Relaxed structures from a DFT study of Se on S's site in free-standing monolayer 2H-MoS2

They can include metastable forms and reference structures, such as a clean host or a free molecule. Learned potentials proposed many of the starting structures, and made any amorphous part.

A slab (Mo36S71Se, charge +2, net moment 2 μB), relaxed in r2SCAN+rVV10:
108
Lattice="19.0338 0 0 -9.5169 16.4837 0 0 0 19" pbc="T T F"
S 6.344 1.828 7.849
S 9.514 1.831 7.843
S 12.693 1.832 7.845
S 7.932 4.579 7.845
S 11.104 4.575 7.843
S 14.274 4.579 7.847
S -3.171 7.323 7.845
S -0.002 7.323 7.85
S 3.174 7.327 7.847
S 6.345 7.322 7.844
S 9.514 7.327 7.843
S 12.691 7.328 7.843
S -4.761 10.075 7.844
S -1.584 10.075 7.844
S 1.587 10.07 7.844
S 4.757 10.074 7.843
S 7.934 10.075 7.844
S 11.104 10.071 7.845
S -6.342 12.823 7.849
S -3.173 12.819 7.846
S -0.003 12.822 7.843
S 3.176 12.823 7.843
S 6.347 12.819 7.846
S -1.585 15.569 7.846
S 1.588 15.565 7.844
S 4.761 15.57 7.849
S -0.001 1.833 7.912
S 3.172 1.833 7.865
S 15.868 1.829 7.861
S -1.582 4.577 7.862
S 1.586 4.572 7.864
S 4.755 4.578 7.851
S 9.516 12.823 7.85
S -7.931 15.568 7.866
S -4.764 15.57 7.855
S 7.939 15.573 7.863
Mo 3.174 0 9.42
Mo 9.521 0.001 9.399
Mo 12.686 0.001 9.4
Mo 4.768 2.749 9.41
Mo 7.93 2.748 9.401
Mo 11.102 2.743 9.398
Mo 14.274 2.749 9.405
Mo 1.604 2.754 9.435
Mo 17.428 2.76 9.434
Mo 0.003 5.501 9.415
Mo 3.173 5.501 9.408
Mo 6.347 5.491 9.402
Mo 9.52 5.496 9.398
Mo 12.685 5.497 9.399
Mo 15.858 5.496 9.405
Mo -4.756 8.244 9.399
Mo -1.589 8.245 9.401
Mo 1.587 8.24 9.402
Mo 4.762 8.245 9.4
Mo 7.928 8.243 9.399
Mo 11.102 8.238 9.399
Mo -3.172 10.985 9.4
Mo 0.003 10.991 9.399
Mo 3.17 10.991 9.398
Mo 6.344 10.984 9.399
Mo 9.52 10.988 9.402
Mo 12.687 10.989 9.401
Mo -4.754 13.735 9.406
Mo -1.588 13.737 9.401
Mo 1.586 13.732 9.398
Mo 4.762 13.736 9.401
Mo 7.927 13.734 9.407
Mo 11.105 13.728 9.409
Mo -3.17 16.479 9.405
Mo 6.342 16.478 9.414
Mo 9.523 16.466 9.436
S 3.197 1.833 10.977
S 6.353 1.828 10.961
S 9.516 1.831 10.955
S 12.685 1.832 10.956
S 15.839 1.827 10.972
S -1.594 4.601 10.973
S 1.596 4.596 10.973
S 4.763 4.584 10.962
S 7.936 4.581 10.956
S 11.102 4.576 10.954
S 14.266 4.583 10.958
S -3.175 7.329 10.957
S -0.002 7.336 10.962
S 3.178 7.335 10.959
S 6.347 7.325 10.955
S 9.515 7.326 10.954
S 12.69 7.328 10.954
S -4.76 10.073 10.955
S -1.584 10.077 10.955
S 1.587 10.073 10.955
S 4.756 10.075 10.955
S 7.932 10.073 10.955
S 11.104 10.068 10.956
S -6.338 12.815 10.961
S -3.169 12.815 10.958
S -0.001 12.821 10.955
S 3.173 12.821 10.954
S 6.341 12.812 10.958
S 9.514 12.814 10.961
S -7.917 15.546 10.976
S -4.752 15.564 10.966
S -1.58 15.568 10.957
S 1.586 15.564 10.954
S 4.749 15.564 10.96
S 7.922 15.552 10.973
Se -0.003 1.834 11.157

A slab (Mo36S71Se, charge +1, net moment 1 μB), relaxed in r2SCAN+rVV10:
108
Lattice="19.0338 0 0 -9.5169 16.4837 0 0 0 19" pbc="T T F"
S 9.516 1.83 7.846
S 12.69 1.83 7.846
S 7.93 4.577 7.847
S 11.102 4.578 7.845
S 14.276 4.578 7.848
S -3.172 7.326 7.847
S 3.172 7.325 7.849
S 6.344 7.324 7.847
S 9.516 7.325 7.846
S 12.689 7.326 7.845
S -4.759 10.074 7.846
S -1.587 10.073 7.846
S 1.586 10.072 7.845
S 4.759 10.072 7.845
S 7.932 10.073 7.847
S 11.103 10.073 7.848
S -3.174 12.821 7.849
S -0.001 12.821 7.845
S 3.173 12.821 7.845
S 6.346 12.82 7.848
S -1.588 15.568 7.848
S 1.586 15.567 7.845
S 0.001 1.831 7.913
S 3.17 1.831 7.869
S 6.343 1.83 7.852
S 15.866 1.832 7.862
S -1.585 4.575 7.863
S 1.585 4.574 7.866
S 4.757 4.576 7.853
S 0 7.322 7.852
S -6.345 12.821 7.852
S 9.518 12.821 7.853
S -7.932 15.57 7.87
S -4.762 15.569 7.858
S 4.763 15.569 7.85
S 7.936 15.57 7.865
Mo 9.518 -0.001 9.4
Mo 12.688 -0.001 9.4
Mo 4.765 2.748 9.411
Mo 7.932 2.746 9.402
Mo 11.102 2.746 9.398
Mo 14.27 2.747 9.404
Mo 1.603 2.757 9.436
Mo 17.43 2.758 9.433
Mo -3.176 5.499 9.405
Mo 0 5.498 9.415
Mo 3.175 5.499 9.409
Mo 6.346 5.494 9.403
Mo 9.517 5.494 9.399
Mo 12.687 5.495 9.399
Mo -4.759 8.243 9.399
Mo -1.587 8.244 9.401
Mo 1.586 8.243 9.402
Mo 4.759 8.242 9.4
Mo 7.931 8.241 9.4
Mo 11.102 8.24 9.4
Mo -6.344 10.987 9.402
Mo -3.172 10.988 9.4
Mo 0.001 10.989 9.399
Mo 3.172 10.989 9.398
Mo 6.344 10.987 9.4
Mo 9.517 10.987 9.403
Mo -7.928 13.73 9.411
Mo -4.757 13.734 9.407
Mo -1.586 13.736 9.401
Mo 1.586 13.735 9.398
Mo 4.758 13.735 9.401
Mo 7.929 13.731 9.408
Mo -6.341 16.482 9.422
Mo -3.17 16.482 9.407
Mo 6.342 16.481 9.414
Mo 9.518 16.465 9.436
S 3.194 1.831 10.976
S 6.352 1.83 10.961
S 9.518 1.83 10.954
S 12.683 1.83 10.954
S 15.838 1.829 10.97
S -1.597 4.599 10.97
S 1.595 4.598 10.972
S 4.764 4.583 10.961
S 7.933 4.579 10.955
S 11.102 4.578 10.952
S 14.269 4.581 10.956
S -3.175 7.332 10.956
S 0 7.335 10.96
S 3.175 7.333 10.957
S 6.346 7.327 10.955
S 9.517 7.325 10.954
S 12.688 7.326 10.953
S -4.758 10.072 10.955
S -1.585 10.075 10.954
S 1.587 10.076 10.953
S 4.758 10.074 10.953
S 7.93 10.071 10.955
S 11.103 10.07 10.955
S -6.341 12.813 10.961
S -3.169 12.818 10.957
S 0.001 12.82 10.953
S 3.171 12.819 10.952
S 6.34 12.814 10.957
S 9.516 12.813 10.961
S -7.919 15.549 10.975
S 7.919 15.55 10.972
S -4.75 15.562 10.966
S -1.582 15.566 10.956
S 1.586 15.566 10.953
S 4.751 15.563 10.958
Se -0.002 1.833 11.155

A slab (Mo36S71Se), relaxed in r2SCAN+rVV10:
108
Lattice="19.0338 0 0 -9.5169 16.4837 0 0 0 19" pbc="T T F"
S 6.344 1.83 7.848
S 9.518 1.83 7.844
S 12.692 1.83 7.85
S 7.93 4.578 7.843
S 11.105 4.578 7.843
S -3.17 7.325 7.849
S 3.171 7.325 7.849
S 6.344 7.325 7.843
S 9.517 7.326 7.841
S 12.691 7.325 7.843
S -4.757 10.073 7.844
S -1.585 10.072 7.846
S 1.587 10.072 7.846
S 4.758 10.074 7.844
S 7.931 10.074 7.843
S 11.103 10.074 7.843
S -6.344 12.822 7.848
S -3.173 12.821 7.846
S 0.001 12.82 7.845
S 3.174 12.822 7.847
S 6.345 12.822 7.85
S -1.587 15.568 7.846
S 1.588 15.568 7.847
S 0 1.831 7.916
S 3.167 1.832 7.867
S 15.866 1.831 7.869
S -1.584 4.574 7.868
S 1.584 4.575 7.868
S 4.756 4.577 7.851
S 14.278 4.577 7.852
S 0.001 7.321 7.855
S 9.517 12.823 7.852
S -7.934 15.571 7.868
S -4.763 15.57 7.854
S 4.764 15.57 7.856
S 7.933 15.571 7.869
Mo 6.347 -0.001 9.405
Mo 9.517 -0.001 9.401
Mo 12.688 -0.001 9.406
Mo 4.765 2.748 9.41
Mo 7.933 2.747 9.4
Mo 11.102 2.747 9.401
Mo 14.27 2.747 9.412
Mo 1.604 2.758 9.439
Mo 17.43 2.757 9.44
Mo -3.176 5.499 9.411
Mo 0 5.498 9.421
Mo 3.176 5.499 9.41
Mo 6.347 5.495 9.401
Mo 9.517 5.494 9.397
Mo 12.688 5.495 9.402
Mo -4.759 8.243 9.4
Mo -1.586 8.243 9.405
Mo 1.587 8.244 9.406
Mo 4.76 8.243 9.401
Mo 7.931 8.241 9.397
Mo 11.103 8.241 9.397
Mo -6.343 10.987 9.4
Mo -3.171 10.989 9.4
Mo 0.001 10.989 9.401
Mo 3.173 10.989 9.401
Mo 6.344 10.987 9.401
Mo 9.517 10.987 9.401
Mo -7.927 13.73 9.41
Mo -4.756 13.735 9.405
Mo -1.585 13.736 9.401
Mo 1.586 13.736 9.402
Mo 4.758 13.734 9.407
Mo 7.929 13.731 9.412
Mo -6.341 16.482 9.421
Mo 6.342 16.481 9.423
Mo 9.517 16.463 9.44
S 3.196 1.83 10.978
S 6.353 1.831 10.961
S 9.517 1.831 10.956
S 12.681 1.831 10.962
S 15.839 1.83 10.98
S -1.596 4.6 10.979
S 1.597 4.599 10.978
S 4.766 4.583 10.962
S 7.933 4.579 10.955
S 11.101 4.58 10.955
S 14.268 4.583 10.964
S -3.176 7.334 10.962
S 0.001 7.336 10.967
S 3.177 7.333 10.961
S 6.347 7.327 10.955
S 9.517 7.326 10.953
S 12.687 7.328 10.955
S -4.758 10.073 10.956
S -1.586 10.076 10.958
S 1.587 10.076 10.958
S 4.759 10.073 10.957
S 7.931 10.07 10.955
S 11.104 10.07 10.955
S -6.339 12.813 10.961
S -3.169 12.819 10.958
S 0 12.82 10.957
S 3.17 12.818 10.959
S 6.341 12.813 10.962
S 9.518 12.811 10.963
S -7.917 15.548 10.978
S 7.919 15.548 10.98
S -4.749 15.563 10.966
S -1.583 15.566 10.958
S 1.583 15.566 10.959
S 4.75 15.562 10.968
Se 0 1.831 11.159

A slab (Mo36S71Se), relaxed in HSE06:
108
Lattice="18.902 0 0 -9.451 16.3696 0 0 0 19" pbc="T T F"
S 0 1.819 7.921
S 3.146 1.82 7.876
S 6.3 1.818 7.858
S 9.451 1.818 7.854
S 12.602 1.818 7.858
S 15.756 1.819 7.876
S -1.574 4.543 7.875
S 1.574 4.543 7.876
S 4.724 4.546 7.861
S 7.875 4.547 7.854
S 11.027 4.547 7.854
S 14.178 4.546 7.86
S -3.149 7.275 7.858
S 0 7.271 7.863
S 3.15 7.275 7.858
S 6.3 7.275 7.854
S 9.451 7.275 7.852
S 12.602 7.275 7.854
S -4.725 10.004 7.854
S -1.575 10.003 7.855
S 1.575 10.003 7.855
S 4.725 10.004 7.854
S 7.876 10.004 7.854
S 11.026 10.004 7.854
S -6.3 12.733 7.858
S -3.151 12.733 7.855
S 0 12.732 7.854
S 3.151 12.733 7.855
S 6.301 12.733 7.858
S 9.451 12.734 7.861
S -7.878 15.463 7.876
S -4.73 15.463 7.864
S -1.576 15.46 7.855
S 1.576 15.46 7.855
S 4.73 15.462 7.863
S 7.879 15.463 7.876
Mo 6.303 -0.001 9.406
Mo 9.451 -0.001 9.402
Mo 12.6 -0.001 9.406
Mo 1.592 2.738 9.439
Mo 4.732 2.729 9.411
Mo 7.877 2.728 9.402
Mo 11.025 2.728 9.402
Mo 14.17 2.729 9.411
Mo 17.31 2.738 9.439
Mo -3.154 5.462 9.411
Mo 0 5.461 9.421
Mo 3.154 5.462 9.411
Mo 6.302 5.457 9.403
Mo 9.451 5.457 9.4
Mo 12.6 5.457 9.403
Mo -4.726 8.186 9.402
Mo -1.576 8.187 9.406
Mo 1.576 8.187 9.406
Mo 4.727 8.186 9.402
Mo 7.876 8.184 9.4
Mo 11.026 8.184 9.4
Mo -6.3 10.911 9.402
Mo -3.15 10.913 9.402
Mo 0 10.914 9.402
Mo 3.15 10.913 9.402
Mo 6.3 10.911 9.402
Mo 9.451 10.911 9.403
Mo -7.873 13.636 9.411
Mo -4.724 13.64 9.406
Mo -1.575 13.641 9.402
Mo 1.575 13.641 9.402
Mo 4.724 13.64 9.406
Mo 7.873 13.636 9.411
Mo 9.451 16.35 9.439
Mo -6.297 16.368 9.421
Mo 6.297 16.368 9.421
S 9.451 1.818 10.95
S 7.878 4.548 10.949
S 11.024 4.548 10.949
S 6.303 7.277 10.949
S 9.451 7.275 10.948
S 12.6 7.277 10.949
S -4.725 10.004 10.95
S 4.725 10.004 10.95
S 7.876 10.001 10.949
S 11.027 10.001 10.949
S 0 12.732 10.95
S 3.173 1.818 10.97
S 6.309 1.818 10.954
S 12.593 1.818 10.954
S 15.729 1.818 10.97
S -1.586 4.568 10.97
S 1.586 4.568 10.97
S 4.733 4.551 10.956
S 14.17 4.551 10.955
S -3.154 7.283 10.954
S 0 7.285 10.959
S 3.154 7.283 10.954
S -1.575 10.007 10.951
S 1.575 10.007 10.951
S -6.296 12.725 10.954
S -3.148 12.73 10.951
S 3.148 12.73 10.951
S 6.296 12.725 10.954
S 9.451 12.724 10.956
S -7.863 15.441 10.97
S 7.863 15.441 10.97
S -4.717 15.455 10.959
S -1.572 15.459 10.951
S 1.573 15.459 10.951
S 4.717 15.455 10.958
Se 0 1.819 11.148

A slab (Mo36S71Se, charge -1, net moment 1 μB), relaxed in r2SCAN+rVV10:
108
Lattice="19.0338 0 0 -9.5169 16.4837 0 0 0 19" pbc="T T F"
S 9.517 1.831 7.848
S 7.931 4.577 7.848
S 11.105 4.578 7.848
S 6.345 7.326 7.848
S 9.516 7.326 7.846
S 12.69 7.324 7.848
S -4.758 10.074 7.848
S 4.757 10.074 7.848
S 7.931 10.073 7.848
S 11.104 10.074 7.848
S -0.001 12.821 7.849
S 3.173 12.82 7.85
S -0.001 1.832 7.919
S 3.169 1.831 7.87
S 6.345 1.831 7.852
S 12.691 1.829 7.853
S 15.867 1.832 7.871
S -1.584 4.574 7.87
S 1.586 4.576 7.87
S 4.757 4.578 7.855
S 14.276 4.578 7.855
S -3.17 7.325 7.852
S 0 7.322 7.858
S 3.172 7.324 7.853
S -1.585 10.071 7.85
S 1.587 10.072 7.85
S -6.344 12.82 7.853
S -3.172 12.822 7.85
S 6.346 12.822 7.853
S 9.517 12.822 7.855
S -7.932 15.571 7.87
S -4.763 15.57 7.858
S -1.587 15.567 7.85
S 1.588 15.568 7.85
S 4.762 15.57 7.858
S 7.934 15.57 7.87
Mo 6.346 -0.001 9.407
Mo 9.517 -0.001 9.402
Mo 12.688 -0.001 9.407
Mo 4.765 2.748 9.411
Mo 7.933 2.747 9.403
Mo 11.102 2.747 9.403
Mo 14.27 2.748 9.412
Mo 1.605 2.758 9.439
Mo 17.43 2.758 9.44
Mo -3.176 5.499 9.411
Mo 0.001 5.498 9.421
Mo 3.177 5.499 9.411
Mo 6.347 5.495 9.403
Mo 9.517 5.494 9.4
Mo 12.688 5.495 9.403
Mo -4.759 8.243 9.402
Mo -1.586 8.243 9.407
Mo 1.587 8.243 9.407
Mo 4.76 8.243 9.403
Mo 7.931 8.241 9.4
Mo 11.103 8.241 9.4
Mo -6.344 10.987 9.403
Mo -3.172 10.989 9.402
Mo 0 10.989 9.403
Mo 3.173 10.989 9.403
Mo 6.344 10.987 9.403
Mo 9.517 10.987 9.403
Mo -7.928 13.73 9.411
Mo -4.757 13.735 9.407
Mo -1.586 13.736 9.403
Mo 1.586 13.736 9.403
Mo 4.757 13.735 9.407
Mo 7.929 13.73 9.411
Mo -6.341 16.482 9.421
Mo 6.342 16.481 9.421
Mo 9.517 16.462 9.439
S 3.195 1.829 10.976
S 6.353 1.831 10.96
S 9.516 1.831 10.956
S 12.681 1.83 10.96
S 15.839 1.83 10.977
S -1.596 4.599 10.977
S 1.598 4.6 10.976
S 4.765 4.583 10.962
S 7.933 4.578 10.955
S 11.102 4.58 10.955
S 14.268 4.583 10.962
S -3.175 7.333 10.96
S 0 7.336 10.965
S 3.177 7.332 10.96
S 6.348 7.328 10.955
S 9.517 7.326 10.953
S 12.688 7.326 10.955
S -4.759 10.073 10.956
S -1.586 10.075 10.957
S 1.587 10.077 10.957
S 4.758 10.074 10.956
S 7.931 10.069 10.955
S 11.104 10.071 10.955
S -6.34 12.812 10.96
S -3.169 12.819 10.957
S 0 12.821 10.956
S 3.17 12.818 10.957
S 6.341 12.814 10.96
S 9.517 12.812 10.962
S -7.917 15.549 10.976
S 7.919 15.547 10.976
S -4.751 15.563 10.965
S -1.583 15.565 10.957
S 1.584 15.567 10.957
S 4.75 15.563 10.965
Se 0 1.831 11.154

A slab (Mo36S71Se, charge -2), relaxed in r2SCAN+rVV10:
108
Lattice="19.0338 0 0 -9.5169 16.4837 0 0 0 19" pbc="T T F"
S 7.932 4.579 7.849
S 11.106 4.579 7.85
S 6.346 7.327 7.85
S 9.519 7.327 7.848
S 12.692 7.327 7.85
S -4.755 10.074 7.85
S 7.933 10.075 7.85
S 11.105 10.075 7.849
S 0 1.831 7.923
S 3.169 1.833 7.872
S 6.345 1.832 7.853
S 9.519 1.832 7.85
S 12.691 1.831 7.855
S 15.867 1.832 7.873
S -1.583 4.576 7.873
S 1.585 4.575 7.873
S 4.758 4.579 7.856
S 14.279 4.578 7.857
S -3.169 7.326 7.855
S 0.002 7.322 7.861
S 3.172 7.326 7.856
S -1.583 10.073 7.853
S 1.588 10.073 7.853
S 4.759 10.074 7.851
S -6.343 12.823 7.853
S -3.171 12.822 7.851
S 0.002 12.821 7.852
S 3.174 12.822 7.853
S 6.345 12.822 7.855
S 9.518 12.823 7.856
S -7.932 15.572 7.871
S -4.761 15.571 7.858
S -1.585 15.569 7.851
S 1.589 15.568 7.853
S 4.764 15.571 7.861
S 7.934 15.571 7.873
Mo 6.348 -0.001 9.405
Mo 9.518 0 9.402
Mo 12.689 -0.001 9.408
Mo 4.765 2.749 9.41
Mo 7.934 2.748 9.401
Mo 11.102 2.749 9.402
Mo 14.271 2.749 9.412
Mo 1.606 2.758 9.439
Mo 17.429 2.76 9.44
Mo -3.175 5.499 9.412
Mo 0.002 5.499 9.423
Mo 3.178 5.498 9.412
Mo 6.348 5.496 9.402
Mo 9.519 5.495 9.4
Mo 12.69 5.496 9.403
Mo -4.757 8.245 9.402
Mo -1.584 8.244 9.408
Mo 1.588 8.244 9.408
Mo 4.761 8.243 9.403
Mo 7.933 8.243 9.4
Mo 11.106 8.243 9.399
Mo -6.341 10.988 9.401
Mo -3.17 10.99 9.402
Mo 0.002 10.989 9.404
Mo 3.174 10.989 9.404
Mo 6.346 10.987 9.403
Mo 9.519 10.988 9.402
Mo -7.928 13.731 9.41
Mo -4.755 13.736 9.405
Mo -1.585 13.737 9.403
Mo 1.587 13.736 9.404
Mo 4.758 13.736 9.408
Mo 7.93 13.731 9.411
Mo -6.34 16.482 9.42
Mo 6.342 16.482 9.422
Mo 9.518 16.461 9.439
S 3.197 1.83 10.973
S 6.354 1.832 10.956
S 9.518 1.832 10.953
S 12.682 1.832 10.958
S 15.839 1.831 10.975
S -1.595 4.601 10.975
S 1.599 4.599 10.975
S 4.768 4.583 10.959
S 7.935 4.58 10.952
S 11.103 4.581 10.953
S 14.269 4.584 10.96
S -3.175 7.334 10.958
S 0.002 7.336 10.964
S 3.178 7.333 10.958
S 6.349 7.328 10.953
S 9.519 7.327 10.95
S 12.689 7.329 10.952
S -4.756 10.075 10.953
S -1.585 10.077 10.956
S 1.588 10.077 10.956
S 4.76 10.073 10.954
S 7.933 10.071 10.952
S 11.106 10.072 10.952
S -6.339 12.815 10.956
S -3.168 12.82 10.955
S 0.001 12.821 10.955
S 3.171 12.819 10.956
S 6.342 12.814 10.958
S 9.519 12.812 10.959
S -7.915 15.548 10.973
S 7.92 15.548 10.974
S -4.748 15.564 10.961
S -1.582 15.568 10.955
S 1.584 15.567 10.956
S 4.751 15.563 10.964
Se 0 1.831 11.152

A slab (Mo36S71Se, charge -2, net moment 2 μB), relaxed in r2SCAN+rVV10:
108
Lattice="19.0338 0 0 -9.5169 16.4837 0 0 0 19" pbc="T T F"
S 9.517 1.831 7.85
S 7.93 4.578 7.849
S 11.104 4.578 7.849
S 6.344 7.325 7.849
S 9.517 7.326 7.848
S 12.69 7.325 7.85
S -4.758 10.073 7.85
S 4.758 10.073 7.85
S 7.931 10.074 7.849
S 11.103 10.074 7.85
S 0 1.831 7.922
S 3.168 1.832 7.872
S 6.344 1.831 7.854
S 12.691 1.831 7.855
S 15.866 1.832 7.872
S -1.584 4.575 7.872
S 1.585 4.575 7.872
S 4.757 4.578 7.856
S 14.277 4.578 7.857
S -3.171 7.325 7.854
S 0 7.32 7.86
S 3.171 7.325 7.854
S -1.585 10.072 7.852
S 1.586 10.072 7.852
S -6.344 12.821 7.854
S -3.173 12.821 7.852
S 0 12.82 7.851
S 3.173 12.821 7.852
S 6.345 12.822 7.855
S 9.517 12.822 7.857
S -7.933 15.571 7.872
S -4.763 15.57 7.86
S -1.587 15.568 7.851
S 1.588 15.568 7.852
S 4.763 15.57 7.86
S 7.933 15.571 7.872
Mo 6.347 -0.002 9.406
Mo 9.517 -0.001 9.402
Mo 12.688 -0.002 9.406
Mo 4.764 2.748 9.411
Mo 7.933 2.747 9.402
Mo 11.101 2.747 9.402
Mo 14.27 2.748 9.411
Mo 1.606 2.758 9.439
Mo 17.429 2.758 9.439
Mo -3.176 5.498 9.411
Mo 0 5.498 9.421
Mo 3.177 5.498 9.411
Mo 6.347 5.495 9.403
Mo 9.517 5.494 9.399
Mo 12.688 5.495 9.403
Mo -4.759 8.243 9.402
Mo -1.586 8.243 9.406
Mo 1.586 8.243 9.406
Mo 4.76 8.243 9.402
Mo 7.931 8.242 9.399
Mo 11.103 8.242 9.4
Mo -6.344 10.987 9.402
Mo -3.172 10.989 9.402
Mo 0 10.989 9.402
Mo 3.172 10.989 9.402
Mo 6.344 10.987 9.402
Mo 9.517 10.987 9.403
Mo -7.929 13.73 9.411
Mo -4.756 13.735 9.406
Mo -1.586 13.736 9.402
Mo 1.586 13.736 9.402
Mo 4.757 13.735 9.406
Mo 7.929 13.73 9.411
Mo -6.341 16.481 9.421
Mo 6.341 16.481 9.421
Mo 9.517 16.461 9.439
S 3.196 1.83 10.974
S 6.353 1.831 10.957
S 9.517 1.831 10.953
S 12.681 1.831 10.957
S 15.838 1.83 10.974
S -1.597 4.599 10.974
S 1.597 4.599 10.974
S 4.766 4.583 10.959
S 7.933 4.579 10.952
S 11.101 4.579 10.952
S 14.268 4.583 10.96
S -3.176 7.333 10.957
S 0 7.335 10.962
S 3.176 7.333 10.957
S 6.347 7.327 10.952
S 9.517 7.326 10.95
S 12.687 7.327 10.952
S -4.758 10.073 10.953
S -1.586 10.076 10.954
S 1.587 10.076 10.954
S 4.759 10.073 10.953
S 7.931 10.07 10.952
S 11.104 10.07 10.952
S -6.34 12.813 10.957
S -3.17 12.819 10.954
S 0 12.82 10.953
S 3.17 12.818 10.955
S 6.34 12.813 10.957
S 9.517 12.811 10.96
S -7.918 15.548 10.974
S 7.918 15.548 10.974
S -4.75 15.563 10.962
S -1.583 15.566 10.954
S 1.584 15.566 10.954
S 4.75 15.563 10.963
Se 0 1.831 11.152

A slab (Mo36S71Se), relaxed in rev-vdW-DF2:
108
Lattice="19.0201 0 0 -9.5101 16.4719 0 0 0 19" pbc="T T F"
S 6.339 1.83 7.834
S 9.51 1.83 7.83
S 12.682 1.829 7.836
S 4.753 4.575 7.837
S 7.925 4.575 7.83
S 11.096 4.575 7.831
S 14.267 4.574 7.838
S -3.169 7.32 7.835
S 0 7.316 7.84
S 3.169 7.321 7.835
S 6.339 7.321 7.83
S 9.51 7.321 7.829
S 12.681 7.32 7.83
S -4.754 10.066 7.83
S -1.584 10.065 7.832
S 1.585 10.065 7.832
S 4.755 10.067 7.831
S 7.925 10.067 7.831
S 11.095 10.067 7.83
S -6.34 12.812 7.834
S -3.171 12.812 7.832
S 0 12.812 7.831
S 3.171 12.813 7.833
S 6.34 12.813 7.835
S 9.51 12.813 7.837
S -4.76 15.559 7.839
S -1.586 15.557 7.832
S 1.587 15.557 7.833
S 4.76 15.559 7.842
S -0.001 1.83 7.899
S 3.165 1.831 7.852
S 15.854 1.831 7.854
S -1.584 4.572 7.853
S 1.583 4.572 7.853
S -7.929 15.56 7.852
S 7.927 15.561 7.854
Mo 6.342 -0.001 9.402
Mo 9.51 0 9.399
Mo 12.678 -0.001 9.404
Mo 4.761 2.746 9.407
Mo 7.927 2.745 9.399
Mo 11.093 2.745 9.399
Mo 14.259 2.746 9.409
Mo 1.602 2.756 9.436
Mo 17.418 2.755 9.437
Mo -3.174 5.496 9.408
Mo 0 5.495 9.418
Mo 3.173 5.496 9.408
Mo 6.342 5.491 9.399
Mo 9.51 5.491 9.397
Mo 12.678 5.492 9.4
Mo -4.756 8.237 9.399
Mo -1.585 8.238 9.403
Mo 1.586 8.238 9.403
Mo 4.756 8.237 9.399
Mo 7.925 8.236 9.397
Mo 11.095 8.236 9.397
Mo -6.339 10.98 9.399
Mo -3.17 10.981 9.399
Mo 0 10.982 9.399
Mo 3.17 10.982 9.4
Mo 6.339 10.98 9.4
Mo 9.51 10.979 9.4
Mo -7.922 13.721 9.407
Mo -4.754 13.725 9.402
Mo -1.585 13.726 9.399
Mo 1.585 13.726 9.4
Mo 4.754 13.725 9.404
Mo 7.923 13.721 9.409
Mo -6.337 16.47 9.417
Mo 6.337 16.47 9.42
Mo 9.51 16.453 9.436
S 3.193 1.829 10.987
S 6.348 1.83 10.971
S 9.51 1.83 10.967
S 12.671 1.83 10.972
S 15.827 1.829 10.989
S -1.595 4.597 10.988
S 1.595 4.596 10.987
S 4.762 4.579 10.972
S 7.927 4.576 10.966
S 11.092 4.576 10.967
S 14.258 4.58 10.973
S -3.174 7.329 10.972
S 0 7.331 10.976
S 3.174 7.328 10.971
S 6.342 7.322 10.966
S 9.51 7.321 10.965
S 12.678 7.323 10.966
S -4.755 10.066 10.967
S -1.585 10.069 10.968
S 1.585 10.069 10.969
S 4.755 10.066 10.967
S 7.925 10.063 10.967
S 11.096 10.064 10.966
S -6.335 12.805 10.971
S -3.168 12.81 10.968
S 0 12.812 10.967
S 3.167 12.81 10.969
S 6.336 12.804 10.972
S 9.511 12.803 10.973
S -7.912 15.537 10.987
S 7.913 15.537 10.988
S -4.747 15.552 10.975
S -1.583 15.556 10.968
S 1.582 15.555 10.969
S 4.746 15.551 10.977
Se 0 1.831 11.171
